Relaxed point defects in CuAlS2 (I-42d)

Each is one defect in a periodic cell, named by the atoms that it adds and removes. Nearby atoms may have rearranged, and its site needn't be the most stable one. Unless it was free, the lattice is the bulk crystal's, which may come from another functional.

One S vacancy (Al12Cu12S23, charge +2), loosely relaxed in r2SCAN:
47
Lattice="2.648 -7.9439 -5.2366 2.648 7.9439 -5.2366 7.9439 -2.648 5.2366" pbc="T T T"
Cu 5.269 -2.884 -7.804
Cu 4.907 2.964 -7.487
Al 8.446 -0.628 -7.342
S 6.525 -1.379 -6.572
S 3.976 1.199 -6.574
S 3.806 -4.001 -6.47
Al 5.762 -4.686 -5.771
Cu 7.933 -2.669 -5.282
Cu 2.691 2.645 -5.32
Al 5.267 5.28 -5.27
Al 5.307 -0.005 -5.216
S 9.331 -1.357 -3.954
S 6.663 1.278 -3.977
S 4.032 3.927 -3.953
S 11.888 -4.076 -3.872
S 6.601 -3.996 -3.86
S 4.004 -1.287 -3.907
Al 5.387 2.596 -2.712
Cu 7.964 -5.377 -2.599
Al 10.565 -2.714 -2.63
Al 5.278 -2.617 -2.624
Cu 7.988 -0.044 -2.629
Cu 2.626 0.051 -2.638
S 3.994 1.409 -1.376
S 9.259 -9.18 -1.288
S 6.626 -6.696 -1.265
S 3.99 -3.943 -1.312
S 9.205 -3.941 -1.318
S 1.333 -1.305 -1.307
S 6.608 -1.335 -1.331
S 9.28 1.363 -1.345
S 6.636 3.909 -1.336
Cu 10.208 4.98 -0.286
Cu 5.332 0.068 -0.061
Cu 5.325 -5.262 0.022
Cu 10.549 -5.161 0.042
Al 7.916 -2.62 -0.013
Al 7.954 2.6 -0.007
Al 7.993 -7.895 0.09
S 3.919 -1.258 1.18
S 9.234 -6.522 1.336
S 6.601 -3.89 1.329
S 9.248 -1.302 1.262
S 6.644 1.31 1.298
Al 7.905 -5.213 2.622
Cu 5.195 -2.504 2.643
Al 7.945 -0.029 2.562

One S vacancy (Al12Cu12S23, charge -2), loosely relaxed in r2SCAN:
47
Lattice="2.648 -7.9439 -5.2366 2.648 7.9439 -5.2366 7.9439 -2.648 5.2366" pbc="T T T"
Cu 5.388 0.268 -10.029
Cu 5.292 1.972 -8.334
Cu 5.288 -2.689 -7.707
S 6.654 -1.154 -6.677
S 3.948 1.282 -6.498
S 4.088 -4.175 -6.385
Cu 7.932 -2.495 -5.341
Al 5.338 -0.038 -5.277
Cu 2.708 -2.729 -5.221
Cu 2.638 2.664 -5.205
Al 5.484 -5.556 -4.912
S 6.612 1.329 -3.96
S 11.839 -4.069 -3.879
S 6.717 -3.847 -3.941
S 4.04 -1.326 -3.919
S 9.337 -1.312 -3.942
S 4.024 3.988 -3.938
Al 4.786 -7.447 -3.235
Al 5.321 2.65 -2.655
Cu 7.918 -5.277 -2.554
Al 5.336 -2.67 -2.626
Al 10.626 -2.646 -2.629
Cu 2.66 -0.026 -2.582
Cu 7.949 -0.012 -2.63
S 6.522 -6.678 -1.414
S 3.93 -3.971 -1.422
S 4.064 1.345 -1.361
S 9.281 -9.241 -1.253
S 9.324 -3.943 -1.273
S 6.644 -1.379 -1.285
S 9.257 1.37 -1.309
S 6.632 3.944 -1.326
S 1.256 -1.307 -1.244
Al 7.875 -7.873 -0.077
Cu 5.32 -5.27 -0.072
Al 2.667 -2.643 -0.053
Al 7.973 -2.661 0.013
Cu 5.291 -0.045 0.03
Al 7.898 2.623 0.022
S 9.227 -6.669 1.335
S 6.643 -3.948 1.313
S 9.234 -1.329 1.34
S 3.774 -1.237 1.275
S 6.665 1.284 1.364
Al 7.953 -5.277 2.625
Cu 5.231 -2.514 2.57
Al 7.993 -0.001 2.716

One S vacancy (Al12Cu12S23, charge +1, atomic moments summing to 0.5 μB), loosely relaxed in r2SCAN:
47
Lattice="2.648 -7.9439 -5.2366 2.648 7.9439 -5.2366 7.9439 -2.648 5.2366" pbc="T T T"
Cu 5.282 -2.857 -7.809
Cu 4.88 2.987 -7.466
Al 8.566 -0.764 -7.22
S 6.494 -1.324 -6.582
S 3.965 1.202 -6.567
S 3.816 -3.999 -6.467
Al 5.884 -4.555 -5.877
Cu 7.899 -2.684 -5.293
Cu 2.691 2.657 -5.32
Al 5.3 -0.006 -5.214
Al 10.589 0.031 -5.2
S 6.644 1.297 -3.976
S 4.036 3.941 -3.969
S 11.871 -4.072 -3.876
S 9.312 -1.365 -3.941
S 4.002 -1.29 -3.895
S 6.592 -4.015 -3.839
Al 5.356 2.597 -2.689
Cu 7.97 -5.37 -2.591
Al 10.556 -2.704 -2.624
Al 5.285 -2.632 -2.625
Cu 7.971 -0.034 -2.636
Cu 2.629 0.056 -2.625
S 3.99 1.401 -1.354
S 9.289 -9.183 -1.289
S 6.605 -6.672 -1.291
S 3.984 -3.945 -1.312
S 9.223 -3.946 -1.304
S 1.316 -1.319 -1.323
S 6.617 -1.344 -1.334
S 9.272 1.359 -1.347
S 6.647 3.886 -1.333
Cu 10.205 4.97 -0.287
Cu 5.33 0.049 -0.068
Cu 5.33 -5.263 0.011
Al 2.635 -2.644 -0.038
Al 7.922 -2.625 -0.012
Al 7.944 2.591 -0.005
Cu 10.552 -5.19 0.058
S 3.903 -1.234 1.164
S 9.206 -6.558 1.318
S 6.604 -3.89 1.328
S 9.251 -1.3 1.263
S 6.645 1.299 1.301
Al 7.9 -5.231 2.606
Cu 5.194 -2.495 2.643
Al 7.963 -0.014 2.579

One S vacancy (Al12Cu12S23, charge -1, atomic moments summing to 0.5 μB), loosely relaxed in r2SCAN:
47
Lattice="2.648 -7.9439 -5.2366 2.648 7.9439 -5.2366 7.9439 -2.648 5.2366" pbc="T T T"
Cu 5.276 -2.668 -7.77
S 6.639 -1.208 -6.618
S 4.037 1.308 -6.621
S 4.026 -4.106 -6.44
Cu 7.923 -2.585 -5.286
Al 5.307 -0.013 -5.271
Cu 2.691 2.628 -5.27
Cu 2.65 -2.683 -5.233
Al 5.224 -5.502 -4.952
Cu 2.958 -7.655 -4.826
S 6.599 -3.918 -3.95
S 11.884 -3.992 -3.915
S 4.008 -1.309 -3.932
S 9.31 -1.313 -3.948
S 6.556 1.331 -3.924
S 4.003 3.972 -3.928
Cu 2.99 -5.858 -3.119
Al 4.915 -7.651 -2.997
Cu 7.894 -5.284 -2.596
Al 5.303 -2.651 -2.63
Al 10.608 -2.641 -2.639
Cu 2.65 0.001 -2.594
Cu 7.939 0.003 -2.626
Al 5.26 2.641 -2.593
S 6.519 -6.685 -1.405
S 3.925 -3.984 -1.417
S 9.287 -3.928 -1.31
S 6.61 -1.361 -1.295
S 3.955 1.367 -1.274
S 9.275 1.369 -1.317
S 6.62 3.934 -1.31
S 9.326 -9.254 -1.235
S 1.286 -1.302 -1.232
Al 7.891 -7.905 -0.072
Cu 5.281 -5.293 -0.041
Al 2.659 -2.666 -0.028
Al 7.951 -2.646 -0.005
Cu 5.273 -0.011 0.028
Al 7.94 2.645 0.011
S 9.244 -6.681 1.323
S 6.654 -3.965 1.305
S 3.815 -1.264 1.307
S 9.235 -1.316 1.305
S 6.67 1.316 1.34
Al 7.972 -5.28 2.628
Cu 5.278 -2.566 2.615
Al 7.97 0.003 2.67

One S vacancy (Al12Cu12S23, charge -3, atomic moments summing to 0.4 μB), loosely relaxed in r2SCAN:
47
Lattice="2.648 -7.9439 -5.2366 2.648 7.9439 -5.2366 7.9439 -2.648 5.2366" pbc="T T T"
Cu 5.315 1.998 -8.275
Cu 5.272 -2.687 -7.724
S 6.643 -1.175 -6.671
S 3.914 1.272 -6.474
S 4.055 -4.163 -6.416
Cu 7.904 -2.527 -5.314
Al 5.34 -0.037 -5.293
Cu 2.691 -2.721 -5.218
Cu 2.633 2.689 -5.196
Cu 2.813 -7.612 -4.858
Al 5.336 -5.649 -4.936
S 6.657 -3.904 -3.967
S 6.62 1.326 -3.973
S 11.847 -4.058 -3.907
S 4.051 -1.332 -3.923
S 9.345 -1.332 -3.946
S 4.038 4.004 -3.939
Al 4.66 -7.365 -3.222
Al 5.328 2.649 -2.667
Cu 7.89 -5.289 -2.573
Al 5.337 -2.694 -2.629
Al 10.639 -2.655 -2.634
Cu 2.672 -0.023 -2.587
Cu 7.96 -0.017 -2.641
S 6.58 -6.699 -1.355
S 4.067 1.361 -1.384
S 9.289 -9.26 -1.272
S 3.959 -3.912 -1.337
S 9.31 -3.95 -1.292
S 6.646 -1.38 -1.297
S 1.27 -1.309 -1.257
S 9.26 1.375 -1.317
S 6.633 3.943 -1.328
Al 7.928 -7.884 -0.051
Cu 5.36 -5.276 -0.063
Al 7.974 -2.661 0.003
Al 2.696 -2.577 -0.012
Cu 5.257 -0.05 0.017
Al 7.9 2.626 0.019
S 6.679 -3.956 1.323
S 9.23 -1.325 1.332
S 3.783 -1.201 1.334
S 6.656 1.281 1.343
S 9.278 -6.695 1.374
Al 8.003 -5.293 2.627
Cu 5.241 -2.53 2.551
Al 7.971 -0.005 2.699

One Al vacancy (Al11Cu12S24, charge -3), relaxed in r2SCAN:
47
Lattice="2.648 -7.9439 -5.2366 2.648 7.9439 -5.2366 7.9439 -2.648 5.2366" pbc="T T T"
Cu 5.28 0.005 -10.441
Cu 5.375 -2.613 -7.852
Al 7.883 -0.088 -7.819
Cu 5.236 2.613 -7.836
S 3.973 -4.005 -6.558
S 6.588 -1.242 -6.548
S 3.998 1.256 -6.533
Cu 7.885 -2.594 -5.31
Cu 2.687 2.586 -5.291
Al 5.316 -5.284 -5.249
Cu 2.693 -2.606 -5.167
Al 10.536 0.007 -5.232
Al 5.307 5.245 -5.241
Cu 7.904 2.604 -5.145
S 4.037 -6.612 -3.945
S 6.569 -3.959 -3.927
S 11.849 -3.965 -3.909
S 4.039 -1.295 -3.943
S 9.278 -1.334 -3.945
S 6.558 1.275 -3.938
S 4.023 3.945 -3.934
Al 5.2 -2.6 -2.675
Al 5.393 2.589 -2.692
Cu 7.937 -5.281 -2.62
Al 10.638 -2.539 -2.568
Cu 2.687 -0.076 -2.623
Cu 7.923 0.053 -2.633
Al 10.595 2.634 -2.613
Cu 7.933 5.289 -2.626
S 9.256 -9.212 -1.308
S 6.608 -6.664 -1.336
S 3.99 -3.963 -1.308
S 9.283 -3.927 -1.327
S 1.31 -1.382 -1.28
S 6.628 -1.395 -1.315
S 3.982 1.386 -1.326
S 9.279 1.375 -1.283
S 6.61 3.938 -1.295
Al 7.966 -2.653 -0.019
Cu 5.31 0.003 -0.036
Al 7.953 2.68 -0.01
S 9.204 -6.616 1.283
S 6.683 -3.968 1.308
S 3.941 -1.325 1.272
S 9.226 -1.333 1.326
S 6.671 1.327 1.299
Al 7.955 0.003 2.619

One Al vacancy (Al11Cu12S24, charge -2, atomic moments summing to 0.8 μB), relaxed in r2SCAN:
47
Lattice="2.648 -7.9439 -5.2366 2.648 7.9439 -5.2366 7.9439 -2.648 5.2366" pbc="T T T"
Cu 5.287 0.006 -10.444
Cu 5.372 -2.633 -7.856
Al 7.893 -0.075 -7.824
Cu 5.235 2.628 -7.841
S 6.586 -1.263 -6.567
S 3.97 -4.01 -6.55
S 3.999 1.277 -6.547
Cu 7.887 -2.586 -5.315
Cu 2.689 2.591 -5.295
Al 5.318 -5.287 -5.244
Cu 2.693 -2.61 -5.158
Al 10.55 0 -5.24
Al 5.312 5.26 -5.241
Cu 7.885 2.6 -5.148
S 4.033 -6.61 -3.938
S 6.574 -3.956 -3.925
S 11.861 -3.97 -3.913
S 4.026 -1.297 -3.934
S 9.283 -1.331 -3.938
S 6.54 1.276 -3.946
S 4.03 3.945 -3.936
Al 5.216 -2.596 -2.672
Cu 7.917 0.066 -2.652
Al 5.386 2.59 -2.673
Cu 7.933 -5.282 -2.615
Al 10.636 -2.569 -2.572
Cu 2.684 -0.071 -2.622
Al 10.599 2.642 -2.614
S 9.259 -9.223 -1.308
S 6.607 -6.665 -1.326
S 3.991 -3.959 -1.306
S 9.284 -3.932 -1.319
S 1.313 -1.377 -1.283
S 6.632 -1.38 -1.32
S 3.98 1.381 -1.323
S 9.275 1.366 -1.29
S 6.617 3.947 -1.293
Al 7.962 -2.651 -0.017
Cu 5.306 -0.001 -0.032
Al 7.945 2.673 0.001
S 9.211 -6.619 1.288
S 6.679 -3.975 1.302
S 3.943 -1.324 1.281
S 9.226 -1.329 1.326
S 6.662 1.325 1.302
Cu 5.292 -2.658 2.605
Al 7.947 0.004 2.622

One interstitial S atom (Al12Cu12S25, charge -2), loosely relaxed in r2SCAN:
49
Lattice="2.648 -7.9439 -5.2366 2.648 7.9439 -5.2366 7.9439 -2.648 5.2366" pbc="T T T"
Cu 5.261 -0.06 -10.37
Al 7.929 0.009 -7.852
Cu 5.296 -2.7 -7.822
S 4.013 1.265 -6.677
S 3.933 -4.091 -6.582
S 6.637 -1.312 -6.547
Cu 2.95 2.994 -5.667
Cu 8.024 -2.707 -5.265
Al 5.288 0.013 -5.299
Cu 7.785 2.638 -5.314
Al 5.258 -5.273 -5.222
Al 5.426 5.21 -5.079
S 3.993 -1.318 -4.028
S 9.32 -1.284 -3.96
S 6.527 1.326 -3.97
S 3.989 -6.583 -3.893
S 11.831 -4.11 -3.927
S 6.533 -3.908 -3.945
S 4.077 3.918 -3.858
S 9.094 -6.536 -3.677
Cu 2.522 -5.136 -2.735
Al 10.58 -2.687 -2.706
Al 5.26 -2.571 -2.657
Cu 8.067 0.191 -2.676
Cu 7.806 -5.134 -2.508
Al 5.343 2.617 -2.542
Cu 7.973 5.193 -2.507
Cu 2.953 -0.208 -2.344
S 9.489 1.763 -1.718
S 3.926 -3.894 -1.406
S 6.547 -1.182 -1.449
S 6.541 -6.642 -1.28
S 9.186 -3.739 -1.314
S 9.233 -9.221 -1.198
S 4.01 1.39 -1.208
S 6.709 3.758 -1.196
S 1.464 -1.43 -0.982
Cu 10.581 -5.221 -0.189
Al 7.952 -7.828 0.031
Al 7.919 -2.291 -0.004
Cu 5.323 0.02 0.124
Al 8.052 2.185 0.055
S 8.859 -0.019 0.478
S 6.411 -3.831 0.994
S 9.201 -6.371 1.223
S 3.992 -1.34 1.44
S 8.874 -2.424 2.011
Al 8.054 -4.621 2.391
Al 7.929 -0.17 2.524

One interstitial S atom (Al12Cu12S25, charge -1, atomic moments summing to 0.8 μB), loosely relaxed in r2SCAN:
49
Lattice="2.648 -7.9439 -5.2366 2.648 7.9439 -5.2366 7.9439 -2.648 5.2366" pbc="T T T"
Cu 5.259 -0.058 -10.371
Cu 5.295 -2.692 -7.829
Al 7.92 0.009 -7.844
S 4.006 1.26 -6.66
S 3.943 -4.075 -6.581
S 6.637 -1.321 -6.545
Cu 2.928 3.025 -5.69
Cu 8.024 -2.704 -5.26
Al 5.3 0.001 -5.291
Cu 7.791 2.645 -5.319
Al 5.251 -5.271 -5.216
Al 5.438 5.226 -5.085
S 3.996 -1.316 -4.014
S 9.318 -1.285 -3.955
S 6.534 1.328 -3.968
S 3.975 -6.581 -3.885
S 11.831 -4.107 -3.929
S 6.543 -3.918 -3.947
S 4.077 3.933 -3.871
S 9.102 -6.565 -3.693
Cu 2.512 -5.147 -2.71
Al 10.577 -2.688 -2.709
Al 5.27 -2.587 -2.664
Cu 8.052 0.186 -2.678
Cu 7.813 -5.159 -2.516
Al 5.346 2.627 -2.55
Cu 7.972 5.213 -2.51
Cu 2.933 -0.205 -2.33
S 9.467 1.747 -1.717
S 3.928 -3.895 -1.399
S 6.554 -1.205 -1.443
S 6.542 -6.641 -1.279
S 9.201 -3.776 -1.32
S 9.234 -9.219 -1.196
S 4.008 1.402 -1.213
S 6.705 3.775 -1.204
S 1.454 -1.414 -0.999
Cu 10.591 -5.231 -0.167
Al 7.948 -7.833 0.033
Al 7.926 -2.344 -0.027
Cu 5.313 0.01 0.099
Al 8.027 2.223 0.052
S 8.867 0.001 0.457
S 6.418 -3.845 1.021
S 9.203 -6.379 1.235
S 3.991 -1.328 1.438
S 8.882 -2.388 2.004
Al 8.069 -4.639 2.389
Al 7.944 -0.15 2.552

One interstitial Al atom (Al13Cu12S24, charge +3), loosely relaxed in r2SCAN:
49
Lattice="2.648 -7.9439 -5.2366 2.648 7.9439 -5.2366 7.9439 -2.648 5.2366" pbc="T T T"
Cu 5.299 -2.655 -7.845
Al 7.937 -0.007 -7.843
Cu 5.276 2.669 -7.841
S 3.887 -3.951 -6.584
S 6.634 -1.326 -6.556
S 3.987 1.285 -6.54
Al 5.315 -0.014 -5.278
Al 5.013 -5.27 -5.219
Cu 7.953 -2.628 -5.227
Al 10.578 0.013 -5.218
Cu 2.692 2.623 -5.224
Al 7.943 -5.276 -5.086
S 6.627 1.281 -3.965
S 3.943 -6.653 -3.885
S 6.477 -3.989 -3.94
S 11.933 -3.94 -3.89
S 4.032 -1.324 -3.946
S 9.301 -1.342 -3.931
S 3.987 4.005 -3.949
Al 5.308 2.636 -2.835
Cu 2.576 -0.113 -2.725
Cu 7.947 -5.296 -2.556
Al 10.598 -2.627 -2.602
Cu 7.968 -0.009 -2.634
Al 5.216 -2.533 -2.488
S 9.354 1.301 -1.368
S 9.223 -9.267 -1.283
S 6.616 -6.66 -1.315
S 3.973 -3.946 -1.303
S 9.256 -3.913 -1.312
S 1.32 -1.341 -1.307
S 6.653 -1.321 -1.293
S 3.964 1.476 -1.266
S 6.637 3.825 -1.281
Cu 5.311 -5.29 -0.007
Cu 10.543 -5.251 0.029
Al 7.938 -2.652 0.024
Al 2.641 -2.643 -0.033
Cu 5.293 -0.041 0.017
Al 8.238 2.627 -0.019
S 9.247 -6.628 1.295
S 6.65 -3.987 1.31
S 3.913 -1.32 1.303
S 9.241 -1.305 1.316
S 6.753 1.357 1.272
Cu 5.371 -2.551 2.493
Al 7.991 -5.292 2.586
Al 7.964 -0.12 2.715
Cu 7.944 -2.647 5.22

One interstitial Al atom (Al13Cu12S24, charge +2, atomic moments summing to 0.5 μB), loosely relaxed in r2SCAN:
49
Lattice="2.648 -7.9439 -5.2366 2.648 7.9439 -5.2366 7.9439 -2.648 5.2366" pbc="T T T"
Cu 5.286 -2.661 -7.835
Al 7.941 0.001 -7.838
Cu 5.28 2.674 -7.837
S 3.909 -3.978 -6.56
S 6.628 -1.321 -6.559
S 3.975 1.276 -6.567
Cu 7.947 -2.671 -5.252
Al 5.293 -0.016 -5.283
Cu 2.678 2.626 -5.252
Al 5.069 -5.239 -5.175
Cu 2.653 7.935 -5.229
Al 7.984 -5.239 -5.03
S 9.299 -1.348 -3.953
S 6.614 1.279 -3.979
S 3.97 3.997 -3.95
S 3.955 -6.646 -3.884
S 11.917 -3.965 -3.903
S 6.398 -3.885 -3.885
S 3.981 -1.284 -3.947
Al 5.311 2.644 -2.822
Cu 7.959 -5.309 -2.574
Al 10.585 -2.648 -2.627
Cu 2.615 -0.061 -2.646
Cu 7.955 -0.025 -2.643
Al 5.164 -2.51 -2.504
S 9.333 1.312 -1.375
S 6.684 3.861 -1.387
S 9.246 -9.283 -1.284
S 6.627 -6.658 -1.314
S 3.949 -3.93 -1.278
S 9.251 -3.922 -1.327
S 1.318 -1.345 -1.302
S 6.623 -1.315 -1.289
S 3.958 1.487 -1.289
Al 7.946 -7.943 0.003
Cu 5.31 -5.289 -0.01
Cu 10.549 -5.259 0.01
Al 2.629 -2.634 -0.004
Al 7.941 -2.648 0.002
Cu 5.299 0.043 0.021
Al 8.164 2.598 -0.003
S 9.246 -6.628 1.292
S 6.663 -3.98 1.296
S 9.29 -1.36 1.295
S 3.921 -1.297 1.298
S 6.841 1.224 1.327
Cu 5.344 -2.58 2.515
Al 7.985 -5.289 2.584
Al 8.035 -0.172 2.704

S in place of one Cu atom (Al12Cu11S25, charge +1), loosely relaxed in r2SCAN:
48
Lattice="2.648 -7.9439 -5.2366 2.648 7.9439 -5.2366 7.9439 -2.648 5.2366" pbc="T T T"
Cu 5.259 -2.658 -7.898
Al 7.963 -0.083 -7.792
Cu 5.218 2.661 -7.784
S 6.589 -1.32 -6.571
S 3.948 -3.985 -6.549
S 3.934 1.245 -6.543
Al 5.367 -5.207 -5.323
Cu 7.946 -2.628 -5.249
Al 5.292 -0.013 -5.25
Al 10.486 0.034 -5.16
Cu 7.945 2.63 -5.176
Al 5.339 5.196 -5.199
S 4.038 -1.378 -3.979
S 4.082 -6.453 -3.853
S 6.618 -3.963 -3.931
S 11.782 -4.025 -3.894
S 9.254 -1.334 -3.891
S 6.57 1.295 -3.921
S 3.994 3.938 -3.927
Cu 2.732 -0.02 -2.728
Cu 7.937 -5.31 -2.623
Al 5.311 -2.662 -2.63
Al 10.545 -2.709 -2.615
Cu 7.92 -0.002 -2.579
Al 5.29 2.623 -2.624
Al 10.555 2.62 -2.593
Cu 7.887 5.31 -2.59
S 9.117 -9.121 -1.364
S 1.539 -1.499 -1.435
S 6.579 -6.644 -1.31
S 4.008 -3.995 -1.315
S 9.216 -3.957 -1.28
S 6.594 -1.379 -1.294
S 3.963 1.34 -1.329
S 9.248 1.354 -1.281
S 6.588 3.915 -1.309
S 0.524 0.53 -0.283
Cu 10.549 -5.31 0.004
Al 7.92 -2.655 0.016
Cu 5.274 -0.009 -0.02
Cu 10.568 -0.027 0.002
Al 7.901 2.636 0.028
S 9.201 -6.632 1.319
S 3.922 -1.327 1.297
S 9.212 -1.342 1.328
S 6.608 1.293 1.297
S 6.641 -3.964 1.36
Al 7.948 0.032 2.596

S in place of one Al atom (Al11Cu12S25, charge +1), loosely relaxed in r2SCAN:
48
Lattice="2.648 -7.9439 -5.2366 2.648 7.9439 -5.2366 7.9439 -2.648 5.2366" pbc="T T T"
Cu 5.285 0.006 -10.451
Cu 5.334 -2.684 -7.872
S 6.7 -1.414 -6.638
S 3.912 1.404 -6.617
S 3.972 -4.011 -6.542
Cu 7.962 -2.653 -5.262
S 5.242 -0.046 -5.303
Al 5.296 -5.301 -5.238
Cu 2.656 -2.655 -5.202
Al 10.584 -0.009 -5.249
Cu 7.934 2.644 -5.191
S 4.018 3.947 -3.957
S 4.007 -6.618 -3.925
S 6.585 -3.975 -3.931
S 11.887 -3.981 -3.916
S 9.291 -1.324 -3.932
S 6.667 1.372 -3.864
S 3.902 -1.385 -3.841
Al 5.326 -7.937 -2.649
Cu 2.634 -5.28 -2.628
Cu 7.947 -5.289 -2.609
Al 5.318 -2.667 -2.598
Al 10.575 -2.66 -2.642
Cu 2.622 -0.022 -2.594
Cu 7.954 0.036 -2.622
Al 5.289 2.654 -2.599
Al 10.586 2.654 -2.617
S 9.271 -9.232 -1.303
S 6.614 -6.655 -1.306
S 3.975 -3.945 -1.304
S 9.281 -3.932 -1.304
S 1.301 -1.364 -1.285
S 6.63 -1.357 -1.313
S 3.971 1.353 -1.311
S 9.261 1.368 -1.3
S 6.64 3.934 -1.316
Al 2.657 -2.644 -0.004
Al 7.949 -2.644 -0.006
Cu 5.307 0.002 -0.001
Cu 10.568 -0.01 -0.02
Al 7.934 2.646 0.019
S 9.215 -6.621 1.305
S 6.661 -3.963 1.308
S 3.954 -1.331 1.299
S 9.225 -1.323 1.317
S 6.649 1.324 1.316
Cu 5.312 -2.638 2.621
Al 7.934 0.003 2.624

Cu in place of one S atom (Al12Cu13S23, charge -1), loosely relaxed in r2SCAN:
48
Lattice="2.648 -7.9439 -5.2366 2.648 7.9439 -5.2366 7.9439 -2.648 5.2366" pbc="T T T"
Cu 5.358 -2.491 -7.943
Al 7.729 0.188 -7.596
Cu 6 1.99 -7.055
S 3.981 -3.871 -6.732
S 6.668 -1.435 -6.383
S 3.939 1.212 -6.433
Al 5.041 -5.484 -5.494
Cu 7.969 2.571 -5.255
Al 5.298 -0.114 -5.197
Al 10.672 -0.067 -5.197
Cu 2.647 2.681 -5.211
Cu 7.945 -2.846 -5.098
S 6.411 -4.18 -3.992
S 11.945 -3.857 -4.017
Cu 3.762 -6.675 -3.949
S 3.971 -1.396 -3.904
S 9.324 -1.389 -3.914
S 6.607 1.266 -3.928
S 4.047 3.994 -3.944
Cu 7.923 -5.311 -2.672
Al 5.297 -2.751 -2.669
Al 5.354 2.661 -2.662
Al 10.633 -2.701 -2.618
Cu 7.967 -0.06 -2.603
Cu 2.623 0.041 -2.63
S 9.228 -9.206 -1.469
S 1.337 -1.433 -1.376
S 4.048 1.368 -1.413
S 6.656 3.957 -1.35
S 9.26 -3.971 -1.332
S 6.589 -1.416 -1.341
S 9.284 1.349 -1.336
S 6.745 -6.688 -1.224
S 4.003 -3.881 -1.212
Cu 0.703 0.668 -0.876
Cu 10.568 -5.383 -0.012
Al 7.931 -2.677 -0.037
Cu 5.257 -0.027 -0.018
Al 8.013 2.712 -0.034
Al 2.669 -2.561 0.05
S 6.656 1.375 1.193
S 6.674 -3.993 1.309
S 9.186 -1.309 1.268
S 9.322 -6.754 1.361
S 3.789 -1.147 1.369
Al 7.99 -5.38 2.547
Cu 5.204 -2.589 2.482
Al 7.918 0.094 2.549

Cu in place of one S atom (Al12Cu13S23, charge -3), relaxed in r2SCAN:
48
Lattice="2.648 -7.9439 -5.2366 2.648 7.9439 -5.2366 7.9439 -2.648 5.2366" pbc="T T T"
Cu 5.376 -2.591 -7.841
Cu 5.797 2.062 -7.069
S 3.984 -3.987 -6.672
S 6.721 -1.328 -6.49
S 3.82 1.205 -6.288
Al 5.124 -5.512 -5.252
Cu 2.709 -2.641 -5.31
Al 5.389 -0.043 -5.254
Cu 8.041 -2.619 -5.122
Al 11.796 -0.645 -4.554
Cu 3.509 -6.552 -4.005
S 6.551 -4 -4.025
S 11.868 -4.044 -3.967
S 4.045 4.022 -3.986
S 4.052 -1.335 -3.939
S 9.563 -1.331 -3.926
S 6.651 1.314 -3.921
Al 5.321 -2.707 -2.681
Cu 8.063 -0.085 -2.687
Cu 2.644 0.003 -2.679
Al 5.327 2.667 -2.692
Cu 7.773 -5.327 -2.617
Al 10.641 -2.71 -2.571
Al 5.048 -7.393 -2.421
S 9.051 -9.142 -1.593
S 6.632 -1.367 -1.373
S 1.231 -1.277 -1.364
S 3.998 1.393 -1.447
S 9.263 1.396 -1.36
S 6.62 3.962 -1.368
S 9.233 -3.97 -1.339
S 3.941 -3.806 -1.268
S 6.74 -6.713 -1.191
Cu 5.296 -5.335 -0.163
Cu 5.232 -0.013 -0.071
Al 7.904 2.648 -0.051
Al 7.919 -2.661 -0.045
Al 2.614 -2.476 -0.016
Cu 10.494 0.109 0.069
S 6.601 1.349 1.219
S 6.577 -3.914 1.264
S 9.167 -1.312 1.277
S 3.702 -1.068 1.282
S 9.325 -6.442 1.373
Cu 5.04 -2.536 2.382
Al 7.906 -5.242 2.534
Al 7.881 0.043 2.569
Cu 7.631 -2.645 4.93

Cu in place of one S atom (Al12Cu13S23, charge -2, atomic moments summing to 0.4 μB), relaxed in r2SCAN:
48
Lattice="2.648 -7.9439 -5.2366 2.648 7.9439 -5.2366 7.9439 -2.648 5.2366" pbc="T T T"
Cu 5.372 -2.479 -7.949
Al 7.678 0.202 -7.553
Cu 6.013 1.926 -7.003
S 3.988 -3.808 -6.706
S 6.716 -1.503 -6.383
S 3.89 1.235 -6.448
Al 4.982 -5.522 -5.554
Al 5.402 -0.034 -5.305
Cu 7.947 2.586 -5.266
Al 10.648 -0.058 -5.19
Cu 7.946 -2.907 -5.06
Cu 3.731 -6.692 -3.951
S 6.391 -4.218 -3.991
S 11.93 -3.859 -4.006
S 4.041 -1.328 -3.958
S 9.307 -1.387 -3.904
S 6.631 1.287 -3.884
S 4.06 3.991 -3.946
Cu 7.929 -5.34 -2.702
Al 5.285 -2.743 -2.712
Cu 2.619 0.057 -2.666
Al 10.613 -2.697 -2.61
Cu 7.976 -0.054 -2.569
Al 5.355 2.654 -2.64
S 9.162 -9.227 -1.438
S 1.34 -1.417 -1.381
S 6.574 -1.422 -1.354
S 4.058 1.351 -1.407
S 9.246 -3.99 -1.346
S 3.978 -3.872 -1.252
S 9.29 1.38 -1.337
S 6.664 3.935 -1.321
S 6.741 -6.686 -1.225
Cu 0.691 0.71 -0.923
Al 7.931 -2.674 -0.066
Cu 10.578 -5.328 0.02
Al 2.674 -2.555 0.04
Cu 5.282 -0.022 0.005
Cu 10.577 0.059 0.007
Al 8.002 2.683 0.007
S 9.204 -1.316 1.208
S 6.666 -3.969 1.299
S 6.716 1.305 1.257
S 9.305 -6.728 1.354
S 3.784 -1.144 1.368
Al 7.987 -5.346 2.54
Cu 5.17 -2.603 2.477
Al 8.012 0 2.658
